Relaxed structures from a DFT study of Be on In's site at the In core of the 90° Shockley partial in InP (F-43m)

They can include metastable forms and reference structures, such as a clean host or a free molecule. Learned potentials proposed many of the starting structures, and made any amorphous part.

The defect in the dipole's cell (BeIn287P288, charge +2, net moment 1 μB), relaxed in r2SCAN:
576
Lattice="20.4103 -20.5032 0.021 22.9027 20.5032 -0.0398 0 0 16.707" pbc="T T T"
In 23.618 -16.655 0.018
P 11.417 -10.675 0.023
In 8.962 -6.369 0.017
In 30.705 -6.431 0.017
P 30.784 -3.866 0.003
P 37.698 -3.931 -0.004
P 8.874 -3.801 0.02
In 3.967 -2.985 0.012
In 1.124 0.429 0.011
P 36.882 2.933 -0.007
P 17.409 6.394 -0.008
P 24.596 6.42 -0.013
P 31.881 6.355 0.037
In 34.306 7.242 -0.007
In 19.809 7.255 -0.014
In 27.019 7.265 -0.004
P 12.654 9.782 -0.016
P 19.83 9.809 -0.003
P 27.055 9.828 -0.008
In 15.045 10.629 0.026
In 22.227 10.682 -0.014
In 29.475 10.683 0.007
P 22.182 13.241 -0.018
P 29.451 13.251 -0.013
In 17.396 14.025 -0.008
In 24.586 14.098 -0.021
P 24.461 16.656 -0.036
In 19.644 17.492 -0.032
P 3.558 -0.444 0.084
In 8.29 0.422 0.057
In 31.864 3.775 0.109
P 15.009 13.174 0.083
In 33.188 -3.089 0.284
P 33.936 -0.618 0.899
P 36.009 -0.631 1.741
P 15.646 -0.307 1.829
P 12.75 -3.74 1.946
In 11.564 0.647 1.897
In 12.671 -6.327 2.035
In 15.246 -2.866 1.989
P 30.044 -0.499 1.998
P 22.932 -0.432 2.044
In 18.133 0.43 2.028
In 25.378 0.446 1.982
In 40.863 0.447 2.044
P 11.406 3.137 2.046
In 6.754 3.902 2.048
In 13.854 3.854 2.019
In 9.052 7.302 2.03
P 17.632 -17.509 2.092
In 20.04 -16.647 2.1
P 19.913 -14.092 2.096
P 27.082 -14.059 2.073
In 15.03 -13.273 2.099
In 22.318 -13.24 2.096
P 15.037 -10.691 2.094
P 22.285 -10.683 2.086
P 29.447 -10.667 2.074
In 31.862 -9.898 2.081
In 10.213 -9.779 2.116
In 17.462 -9.826 2.094
In 24.683 -9.819 2.087
P 31.848 -7.363 2.087
P 17.518 -7.255 2.092
P 24.72 -7.265 2.079
P 10.23 -7.188 2.104
In 19.947 -6.41 2.083
In 27.119 -6.418 2.079
P 27.224 -3.861 2.067
P 5.232 -3.817 2.111
P 20.099 -3.848 2.083
In 36.517 -3.143 2.099
In 22.524 -2.973 2.069
In 29.623 -3.041 2.087
In 7.65 -2.924 2.14
In 4.817 0.433 2.14
P 4.401 2.975 2.08
P 18.477 2.975 2.058
P 25.699 2.992 2.054
In 35.546 3.714 2.079
In 28.158 3.821 2.067
In 20.882 3.851 2.061
P 35.508 6.313 2.069
P 13.845 6.398 2.054
P 20.993 6.405 2.075
P 28.238 6.388 2.078
In 30.674 7.231 2.13
In 16.237 7.252 2.079
In 23.398 7.278 2.075
P 16.242 9.794 2.106
P 23.433 9.836 2.077
P 30.703 9.814 2.095
In 18.634 10.655 2.085
In 25.846 10.695 2.078
P 18.587 13.207 2.089
P 25.815 13.258 2.07
In 20.973 14.083 2.073
In 28.231 14.121 2.077
P 20.844 16.639 2.057
In 23.231 17.509 2.052
P 22.864 20.058 2.058
In 34.228 -6.539 2.217
P 33.032 2.88 2.247
P 7.295 -0.373 2.26
P 34.168 -4.003 2.406
In 32.349 0.412 2.644
P 12.367 -0.49 3.992
In 28.823 0.425 4.033
In 37.093 0.425 3.992
P 16.401 -3.753 4.128
In 11.606 -2.976 4.103
P 19.267 -0.427 4.147
P 26.434 -0.44 4.12
P 39.576 -0.438 4.06
In 21.73 0.439 4.129
In 14.75 0.469 4.094
P 14.943 3.007 4.144
P 22.06 2.985 4.146
P 36.854 2.968 4.148
In 39.294 3.836 4.132
In 24.488 3.853 4.141
P 10.251 6.523 4.127
In 12.668 7.272 4.138
P 24.449 16.651 4.144
In 19.644 17.525 4.133
P 21.238 -17.52 4.187
In 23.633 -16.659 4.192
P 16.278 -14.106 4.182
P 23.509 -14.106 4.184
In 18.696 -13.245 4.182
In 25.898 -13.245 4.179
P 11.421 -10.686 4.195
P 18.676 -10.683 4.178
P 25.854 -10.696 4.174
In 28.247 -9.863 4.167
In 13.835 -9.78 4.173
In 21.09 -9.832 4.175
P 21.139 -7.272 4.168
P 28.249 -7.324 4.169
P 13.862 -7.19 4.153
In 30.663 -6.593 4.181
In 23.545 -6.405 4.166
In 9.022 -6.272 4.196
In 16.3 -6.338 4.153
P 30.642 -4.071 4.159
P 37.709 -3.905 4.2
P 23.684 -3.848 4.157
P 9.048 -3.658 4.205
In 3.948 -2.99 4.19
In 18.885 -2.971 4.153
In 26.09 -2.986 4.154
P 3.586 -0.441 4.195
In 1.164 0.434 4.162
P 29.352 2.944 4.178
P 7.874 3.102 4.162
In 17.343 3.857 4.15
In 10.229 4.005 4.168
P 31.877 6.347 4.241
P 17.41 6.404 4.17
P 24.604 6.415 4.156
In 34.309 7.228 4.164
In 19.809 7.26 4.163
In 27.027 7.274 4.161
P 12.651 9.81 4.158
P 19.831 9.811 4.17
P 27.074 9.843 4.162
In 15.055 10.615 4.202
In 22.227 10.681 4.165
In 29.497 10.718 4.174
P 22.18 13.238 4.161
P 29.503 13.302 4.16
In 17.399 14.043 4.182
In 24.582 14.094 4.157
In 31.849 3.767 4.33
P 15.03 13.151 4.257
In 8.366 0.592 4.416
In 32.927 -3.125 4.485
P 32.249 -0.636 5.124
In 10.857 0.623 5.707
P 30.168 -0.636 5.943
P 36.129 -0.503 6.136
P 17.516 -7.231 6.235
In 19.948 -6.402 6.249
P 20.09 -3.842 6.232
In 29.585 -3.131 6.235
In 22.518 -2.975 6.24
P 22.9 -0.431 6.222
In 40.833 0.433 6.15
In 25.324 0.459 6.224
P 18.479 2.977 6.246
P 25.674 3.001 6.24
P 11.428 3.067 6.19
In 20.892 3.847 6.24
In 28.119 3.85 6.236
In 13.802 3.907 6.214
P 13.837 6.442 6.234
P 20.996 6.404 6.25
In 9.059 7.305 6.234
In 23.403 7.269 6.245
P 25.806 13.241 6.243
In 20.978 14.097 6.246
In 28.219 14.097 6.244
P 20.842 16.655 6.225
In 23.231 17.523 6.23
P 22.871 20.074 6.2
P 17.608 -17.518 6.264
In 20.024 -16.659 6.272
P 19.903 -14.101 6.274
P 27.085 -14.06 6.282
In 15.073 -13.227 6.271
In 22.31 -13.249 6.273
P 15.053 -10.658 6.258
P 22.277 -10.691 6.267
P 29.451 -10.662 6.261
In 31.863 -9.882 6.274
In 10.214 -9.786 6.283
In 17.474 -9.8 6.256
In 24.675 -9.829 6.26
P 24.707 -7.276 6.258
P 31.851 -7.343 6.29
P 10.229 -7.195 6.282
In 27.108 -6.447 6.26
In 12.668 -6.333 6.268
P 27.189 -3.894 6.254
P 5.207 -3.848 6.27
P 12.739 -3.741 6.279
In 36.511 -3.051 6.272
In 7.615 -2.943 6.278
In 15.24 -2.939 6.272
P 15.652 -0.39 6.324
In 4.662 0.43 6.325
In 18.13 0.436 6.269
P 4.389 2.982 6.271
In 35.64 3.839 6.278
In 6.75 3.899 6.275
P 28.225 6.409 6.257
P 35.558 6.4 6.254
In 16.239 7.262 6.261
In 30.659 7.256 6.305
P 16.246 9.804 6.291
P 23.433 9.828 6.251
P 30.697 9.831 6.27
In 18.641 10.655 6.26
In 25.845 10.68 6.25
P 18.599 13.203 6.262
In 34.241 -6.529 6.361
P 7.051 -0.438 6.365
P 33.219 2.936 6.428
P 34.194 -3.986 6.48
In 33.846 0.46 6.818
P 10.696 -0.427 8.092
P 26.617 -0.429 8.24
In 29.114 0.433 8.181
In 37.369 0.401 8.17
In 28.276 -9.807 8.347
P 21.132 -7.259 8.344
P 13.893 -7.239 8.334
In 16.331 -6.398 8.342
In 23.543 -6.397 8.344
P 16.47 -3.835 8.332
P 23.685 -3.834 8.333
In 18.923 -2.995 8.334
In 26.095 -2.958 8.332
In 11.291 -2.943 8.282
P 19.337 -0.456 8.316
P 39.76 -0.452 8.285
In 21.752 0.443 8.313
P 36.883 2.934 8.346
P 7.941 2.991 8.342
P 22.066 2.989 8.33
P 29.382 2.973 8.303
P 14.957 3.134 8.335
In 10.282 3.926 8.286
In 17.375 3.9 8.336
In 24.487 3.867 8.33
In 39.297 3.851 8.327
P 17.431 6.439 8.349
P 24.596 6.421 8.34
P 10.257 6.461 8.309
In 34.305 7.24 8.347
In 12.656 7.272 8.326
In 19.83 7.282 8.341
In 27.019 7.264 8.349
P 12.653 9.804 8.337
P 27.054 9.826 8.345
In 22.238 10.693 8.34
P 29.446 13.247 8.341
P 22.186 13.25 8.336
In 17.398 14.03 8.345
In 24.591 14.102 8.333
P 24.462 16.66 8.318
In 19.646 17.495 8.322
P 21.225 -17.52 8.364
In 23.617 -16.654 8.374
P 16.282 -14.092 8.364
P 23.513 -14.097 8.362
In 18.698 -13.229 8.362
In 25.892 -13.197 8.355
P 11.416 -10.678 8.377
P 18.668 -10.663 8.353
P 25.876 -10.65 8.35
In 13.841 -9.814 8.355
In 21.087 -9.821 8.352
P 28.305 -7.257 8.35
In 8.957 -6.378 8.372
In 30.71 -6.438 8.37
P 30.786 -3.872 8.356
P 37.699 -3.927 8.35
P 8.867 -3.812 8.376
In 3.969 -2.983 8.368
P 3.559 -0.442 8.436
In 1.125 0.43 8.364
In 8.246 0.432 8.432
P 31.879 6.354 8.39
P 19.84 9.83 8.351
In 15.049 10.637 8.38
In 29.474 10.679 8.361
P 15.011 13.181 8.436
In 14.65 0.629 8.468
In 31.863 3.774 8.462
In 33.189 -3.09 8.638
P 33.936 -0.618 9.253
In 11.956 0.63 10.012
P 36.009 -0.63 10.095
P 12.744 -3.741 10.305
P 30.041 -0.501 10.349
In 25.378 0.447 10.331
P 17.632 -17.508 10.446
P 19.913 -14.09 10.447
P 27.085 -14.058 10.429
In 22.318 -13.238 10.449
P 22.285 -10.681 10.438
P 29.45 -10.668 10.43
In 31.865 -9.901 10.447
In 17.46 -9.818 10.448
In 24.683 -9.817 10.439
P 31.85 -7.365 10.445
P 24.718 -7.262 10.431
In 19.942 -6.409 10.436
In 27.118 -6.416 10.432
In 12.668 -6.329 10.393
P 27.223 -3.859 10.418
P 20.092 -3.846 10.434
In 15.257 -2.959 10.406
In 22.52 -2.971 10.42
In 29.623 -3.043 10.438
P 22.932 -0.429 10.391
In 18.239 0.44 10.413
In 40.865 0.448 10.399
P 4.4 2.975 10.435
P 18.495 2.986 10.421
P 25.7 2.993 10.408
P 11.424 3.085 10.389
In 35.545 3.715 10.432
In 28.159 3.822 10.42
In 6.754 3.902 10.406
In 20.9 3.859 10.421
In 13.793 3.974 10.431
P 35.507 6.313 10.423
P 21.001 6.412 10.43
P 28.238 6.389 10.431
P 13.843 6.493 10.434
In 9.058 7.301 10.387
In 16.253 7.275 10.442
In 23.405 7.282 10.43
P 23.437 9.84 10.431
P 30.703 9.814 10.449
In 18.642 10.669 10.441
In 25.849 10.696 10.433
P 18.591 13.218 10.443
P 25.816 13.259 10.425
In 20.977 14.089 10.427
In 28.231 14.121 10.433
P 20.846 16.644 10.411
In 23.233 17.512 10.406
P 22.867 20.06 10.412
In 20.04 -16.645 10.454
In 15.03 -13.271 10.454
P 15.036 -10.689 10.45
In 10.212 -9.78 10.47
P 10.229 -7.19 10.459
P 17.509 -7.244 10.451
P 5.233 -3.819 10.465
In 36.518 -3.142 10.454
In 7.652 -2.927 10.501
P 15.826 -0.442 10.467
In 4.806 0.433 10.5
In 30.674 7.231 10.483
P 16.249 9.815 10.463
In 34.229 -6.538 10.573
P 7.277 -0.381 10.629
P 33.031 2.88 10.6
P 34.169 -4.002 10.761
In 32.347 0.412 10.996
P 12.391 -0.455 12.295
In 37.092 0.425 12.346
P 39.576 -0.438 12.413
In 28.823 0.425 12.384
P 21.237 -17.519 12.541
In 23.632 -16.659 12.547
P 16.278 -14.107 12.535
P 23.508 -14.106 12.537
In 18.696 -13.245 12.534
In 25.897 -13.244 12.532
P 18.675 -10.683 12.528
P 25.853 -10.695 12.527
In 28.247 -9.862 12.522
In 13.834 -9.777 12.53
In 21.09 -9.831 12.527
P 21.138 -7.271 12.52
P 28.248 -7.324 12.522
P 13.863 -7.186 12.513
In 30.663 -6.593 12.536
In 16.306 -6.351 12.537
In 23.544 -6.403 12.518
P 30.641 -4.071 12.513
P 23.683 -3.846 12.507
In 3.948 -2.991 12.544
In 18.895 -2.976 12.515
In 26.089 -2.984 12.505
In 11.63 -2.928 12.466
P 19.329 -0.439 12.534
P 26.433 -0.437 12.472
In 1.164 0.434 12.52
In 21.773 0.44 12.501
P 29.352 2.944 12.531
P 14.944 2.997 12.476
P 22.071 2.989 12.508
P 36.853 2.968 12.502
P 7.883 3.095 12.513
In 39.293 3.836 12.486
In 17.337 3.852 12.513
In 24.496 3.857 12.499
In 10.248 3.982 12.496
P 17.414 6.402 12.526
P 24.609 6.418 12.512
P 10.256 6.507 12.478
In 34.309 7.229 12.518
In 12.665 7.277 12.542
In 19.811 7.26 12.518
In 27.031 7.277 12.516
P 12.649 9.815 12.533
P 19.832 9.812 12.524
P 27.077 9.846 12.517
In 22.228 10.682 12.52
In 29.5 10.722 12.529
P 22.181 13.238 12.515
P 29.509 13.307 12.515
In 17.399 14.044 12.538
In 24.583 14.095 12.511
P 24.449 16.651 12.498
In 19.644 17.525 12.487
P 11.421 -10.684 12.55
In 9.029 -6.261 12.551
P 37.709 -3.904 12.555
P 16.415 -3.772 12.551
P 9.066 -3.648 12.559
P 3.584 -0.443 12.558
In 14.764 0.45 12.614
P 31.877 6.347 12.595
In 15.054 10.617 12.561
P 15.03 13.153 12.614
In 31.849 3.767 12.683
In 32.926 -3.124 12.838
In 8.363 0.582 12.772
P 32.248 -0.635 13.476
In 10.874 0.651 14.007
P 30.168 -0.634 14.295
P 36.128 -0.504 14.49
In 40.831 0.432 14.505
P 11.44 3.078 14.538
P 17.607 -17.519 14.618
In 20.024 -16.66 14.626
P 19.902 -14.102 14.626
P 27.084 -14.063 14.634
In 15.073 -13.228 14.624
In 22.309 -13.25 14.625
P 15.054 -10.659 14.612
P 22.277 -10.692 14.619
P 29.45 -10.668 14.614
In 31.858 -9.878 14.641
In 10.218 -9.777 14.637
In 17.478 -9.813 14.615
In 24.674 -9.828 14.612
P 24.706 -7.275 14.609
P 31.848 -7.34 14.649
P 10.237 -7.184 14.636
P 17.527 -7.248 14.603
In 19.954 -6.406 14.606
In 27.107 -6.446 14.612
In 12.675 -6.306 14.624
P 27.188 -3.893 14.606
P 5.21 -3.849 14.623
P 20.103 -3.848 14.592
P 12.755 -3.711 14.642
In 29.583 -3.128 14.586
In 36.51 -3.051 14.627
In 22.528 -2.976 14.597
In 7.619 -2.948 14.626
P 22.922 -0.434 14.597
In 18.146 0.426 14.625
In 25.339 0.461 14.586
P 4.392 2.981 14.624
P 18.479 2.973 14.603
P 25.679 3.003 14.597
In 13.853 3.815 14.606
In 20.886 3.847 14.597
In 35.64 3.839 14.632
In 6.754 3.895 14.622
In 28.123 3.852 14.591
P 13.85 6.372 14.607
P 20.995 6.402 14.604
P 28.229 6.412 14.612
P 35.557 6.4 14.608
In 16.231 7.249 14.616
In 9.058 7.297 14.58
In 23.402 7.269 14.6
P 16.243 9.792 14.646
P 23.432 9.827 14.606
P 30.701 9.836 14.624
In 18.637 10.647 14.614
In 25.845 10.68 14.605
P 18.597 13.197 14.616
P 25.806 13.241 14.597
In 20.976 14.093 14.6
In 28.22 14.097 14.597
P 20.841 16.652 14.579
In 23.229 17.521 14.583
P 22.868 20.073 14.556
In 34.239 -6.529 14.716
In 15.257 -2.87 14.679
P 7.057 -0.444 14.726
In 4.669 0.429 14.687
In 30.661 7.26 14.659
P 34.192 -3.986 14.834
P 33.219 2.936 14.782
P 15.665 -0.316 14.859
In 33.845 0.46 15.171
P 10.797 -0.383 16.46
In 29.119 0.434 16.537
In 37.367 0.4 16.523
In 11.298 -2.924 16.646
P 39.758 -0.454 16.638
P 26.626 -0.43 16.602
In 10.268 3.932 16.615
P 21.226 -17.521 16.717
P 16.282 -14.094 16.717
P 23.511 -14.098 16.715
In 18.7 -13.237 16.716
In 25.889 -13.198 16.706
P 18.673 -10.673 16.71
P 25.873 -10.651 16.702
In 13.842 -9.81 16.707
In 21.089 -9.824 16.707
In 28.272 -9.809 16.698
P 21.137 -7.263 16.7
P 28.303 -7.258 16.702
P 13.895 -7.235 16.684
In 16.334 -6.4 16.7
In 23.547 -6.399 16.699
P 16.49 -3.842 16.693
P 23.691 -3.837 16.689
In 18.937 -2.991 16.69
In 26.099 -2.959 16.688
P 19.343 -0.454 16.686
In 21.752 0.441 16.677
Be 15.235 0.712 16.691
P 14.963 2.826 16.677
P 7.939 2.981 16.692
P 22.064 2.987 16.685
P 29.385 2.974 16.658
In 17.308 3.849 16.684
In 39.297 3.849 16.681
In 24.485 3.867 16.685
P 10.256 6.464 16.661
In 12.665 7.246 16.675
